Relaxed surfaces of MoZrSc2N4 (P2/c)

Miller indices refer to the conventional cell with roughly a = 5.5 Å, b = 6.3 Å, c = 5.4 Å, beta = 108.1°. A slab's termination, or an adsorbate's site, needn't be the most stable one. Unless it was free, the lattice is the bulk crystal's, which may come from another functional.

A (10-1) slab with CO added as an adsorbate (1 C, 4 Mo, 16 N, 1 O, 8 Sc and 4 Zr atoms), relaxed in RPBE with the first 16 atoms held:
34
Lattice="6.3409 0 0 0 6.4583 0 0 0 21.7293" pbc="T T F"
N 2.396 4.019 6.211
N 5.604 4.046 6.235
N 2.354 0.737 6.262
N 5.537 0.798 6.269
Sc 0.791 2.364 6.271
Sc 3.991 2.49 6.332
Zr 3.982 5.699 6.327
Mo 0.814 5.519 6.534
N 0.806 2.418 8.447
N 3.978 5.683 8.421
Sc 2.351 0.89 8.518
Sc 5.566 0.872 8.504
N 3.979 2.497 8.469
Zr 2.268 4.093 8.482
Mo 5.72 4.089 8.488
N 0.796 5.783 8.578
N 5.53 0.853 10.651
Zr 4.071 2.524 10.749
N 2.362 4.113 10.74
Sc 4.013 5.747 10.741
Sc 0.773 5.753 10.739
N 2.374 0.919 10.826
Mo 0.601 2.509 10.765
N 5.537 4.188 10.789
Zr 2.368 0.908 12.924
Mo 5.573 1.035 12.873
N 0.795 2.588 12.924
N 3.907 2.619 12.935
Sc 2.359 4.151 12.884
N 0.831 5.776 12.935
Sc 5.545 4.236 12.973
N 3.949 5.806 12.954
C 5.533 1.097 14.879
O 5.491 1.16 16.048

A (10-1) slab with CO added as an adsorbate (1 C, 4 Mo, 16 N, 1 O, 8 Sc and 4 Zr atoms), relaxed in RPBE with the first 16 atoms held:
34
Lattice="6.3409 0 0 0 6.4583 0 0 0 21.7293" pbc="T T F"
N 2.396 4.019 6.211
N 5.604 4.046 6.235
N 2.354 0.737 6.262
N 5.537 0.798 6.269
Sc 0.791 2.364 6.271
Sc 3.991 2.49 6.332
Zr 3.982 5.699 6.327
Mo 0.814 5.519 6.534
N 0.806 2.418 8.447
N 3.978 5.683 8.421
Sc 2.351 0.89 8.518
Sc 5.566 0.872 8.504
N 3.979 2.497 8.469
Zr 2.268 4.093 8.482
Mo 5.72 4.089 8.488
N 0.796 5.783 8.578
N 5.551 0.859 10.692
Mo 0.672 2.551 10.669
N 2.378 4.143 10.745
Sc 3.974 5.72 10.72
Sc 0.77 5.757 10.741
N 2.36 0.925 10.827
Zr 4.024 2.5 10.769
N 5.527 4.173 10.758
Mo 5.597 1.066 12.786
N 3.92 2.651 12.935
Sc 2.295 4.09 12.888
N 0.804 5.765 12.926
Zr 2.189 0.947 13.045
N 0.737 2.568 13.03
Sc 5.568 4.119 12.952
N 3.973 5.775 12.982
C 4.276 0.143 14.094
O 3.327 0.401 14.941

A (10-1) slab (4 Mo, 16 N, 8 Sc and 4 Zr atoms), relaxed in RPBE with the first 16 atoms held:
32
Lattice="6.3409 0 0 0 6.4583 0 0 0 21.7293" pbc="T T F"
N 2.396 4.019 6.211
N 5.604 4.046 6.235
N 2.354 0.737 6.262
N 5.537 0.798 6.269
Sc 0.791 2.364 6.271
Sc 3.991 2.49 6.332
Zr 3.982 5.699 6.327
Mo 0.814 5.519 6.534
N 0.806 2.418 8.447
N 3.978 5.683 8.421
Sc 2.351 0.89 8.518
Sc 5.566 0.872 8.504
N 3.979 2.497 8.469
Zr 2.268 4.093 8.482
Mo 5.72 4.089 8.488
N 0.796 5.783 8.578
N 5.547 0.828 10.652
Mo 0.623 2.523 10.742
Zr 4.075 2.518 10.746
Sc 0.778 5.742 10.725
Sc 3.993 5.722 10.71
N 2.366 0.929 10.809
N 2.364 4.113 10.759
N 5.539 4.194 10.782
Mo 5.532 1.094 12.696
Zr 2.362 0.912 12.904
Sc 2.356 4.121 12.895
N 0.744 2.566 12.993
N 3.95 2.594 13.017
Sc 5.554 4.247 12.956
N 0.808 5.815 12.96
N 3.99 5.874 12.966
